Relaxed crystal structures

HgCd2Br6 (P-31m), relaxed in r2SCAN+rVV10:
{"group": "P-31m", "cell": {"a": 6.924, "c": 6.274}, "sites": [["Hg", "1a", 0, 0, 0], ["Cd", "2c", "1/3", "2/3", 0], ["Br", "6k", 0.338, 0, 0.2513]]}

Cd2WS4Br2 (Cm), relaxed in r2SCAN+rVV10:
{"group": "Cm", "cell": {"a": 6.539, "b": 11.6, "c": 6.319, "beta": 110.06}, "sites": [["Cd", "4b", 0, 0.3349, 0], ["W", "2a", 0.1277, 0, 0.3846], ["S", "2a", 0.7682, 0, 0.2739], ["S", "4b", 0.2539, 0.1563, 0.2789], ["S", "2a", 0.2357, 0, 0.7574], ["Br", "4b", 0.7585, 0.1651, 0.7587]]}

Cd2WS4Cl2 (C222), relaxed in r2SCAN+rVV10:
{"group": "C222", "cell": {"a": 5.511, "b": 16.262, "c": 5.427}, "sites": [["W", "2a", 0, 0, 0], ["Cd", "4g", 0, 0.3386, 0], ["S", "8l", 0.2186, 0.0747, 0.254], ["Cl", "4k", 0.25, 0.25, 0.7221]]}

Cd2WO4F2 (Fmm2), relaxed in r2SCAN+rVV10:
{"group": "Fmm2", "cell": {"a": 5.35, "b": 16.754, "c": 5.459}, "sites": [["W", "4a", 0, 0, 0.05], ["O", "8d", 0.2527, 0, 0.2633], ["O", "8c", 0, 0.1106, -0.0121], ["F", "8b", 0.25, 0.25, 0.4036], ["Cd", "8c", 0, 0.1727, 0.6466]]}

HgCd2Br6 (C222), relaxed in r2SCAN+rVV10:
{"group": "C222", "cell": {"a": 5.818, "b": 17.455, "c": 5.806}, "sites": [["Hg", "2a", 0, 0, 0], ["Cd", "4g", 0, 0.3335, 0], ["Br", "8l", 0.2528, 0.084, 0.282], ["Br", "4k", 0.25, 0.25, 0.723]]}

HgCd2Br6 (C2/m), relaxed in r2SCAN+rVV10:
{"group": "C2/m", "cell": {"a": 6.928, "b": 11.996, "c": 6.698, "beta": 110.18}, "sites": [["Hg", "2a", 0, 0, 0], ["Cd", "4g", 0, 0.3335, 0], ["Br", "4i", 0.2544, 0, 0.7489], ["Br", "8j", 0.2476, 0.331, 0.7497]]}

Cd2ZnBr6 (Cm), relaxed in r2SCAN+rVV10:
{"group": "Cm", "cell": {"a": 6.848, "b": 11.918, "c": 6.659, "beta": 110.55}, "sites": [["Cd", "4b", 0, 0.3286, 0], ["Zn", "2a", 0.12, 0, 0.374], ["Br", "2a", 0.745, 0, 0.2866], ["Br", "4b", 0.2721, 0.1687, 0.2921], ["Br", "2a", 0.2341, 0, 0.7738], ["Br", "4b", 0.7594, 0.1628, 0.7875]]}

Cd2CSe2Br4 (P2/m), relaxed in r2SCAN+rVV10:
{"group": "P2/m", "cell": {"a": 6.947, "b": 3.986, "c": 10.002, "beta": 103.37}, "sites": [["Cd", "1a", 0, 0, 0], ["Cd", "1e", 0.5, 0.5, 0], ["Br", "2m", 0.3856, 0, 0.1594], ["Br", "2n", 0.8861, 0.5, 0.1609], ["C", "1c", 0, 0, 0.5], ["Se", "2m", 0.2432, 0, 0.5009]]}

Cd2Br5(CN) (Cm), relaxed in r2SCAN+rVV10:
{"group": "Cm", "cell": {"a": 9.195, "b": 10.665, "c": 8.492, "beta": 131.91}, "sites": [["Cd", "2a", 0.108, 0, 0.896], ["Cd", "2a", 0.8999, 0, 0.1221], ["C", "2a", 0.0261, 0, 0.5899], ["N", "2a", 0.9871, 0, 0.4295], ["Br", "2a", 0.4952, 0, 0.2115], ["Br", "2a", 0.5033, 0, 0.5164], ["Br", "2a", 0.5153, 0, 0.8282], ["Br", "4b", 0.0088, 0.1844, 0.0159]]}

Cd2Cl5(CN) (Cm), relaxed in r2SCAN+rVV10:
{"group": "Cm", "cell": {"a": 9.219, "b": 9.175, "c": 8.6, "beta": 136.47}, "sites": [["Cd", "2a", 0.106, 0, 0.891], ["Cd", "2a", 0.9184, 0, 0.1268], ["C", "2a", 0.0307, 0, 0.588], ["N", "2a", 0.9954, 0, 0.429], ["Cl", "2a", 0.5051, 0, 0.2429], ["Cl", "2a", 0.5142, 0, 0.5139], ["Cl", "2a", 0.5237, 0, 0.7896], ["Cl", "4b", 0.0189, 0.1961, 0.017]]}
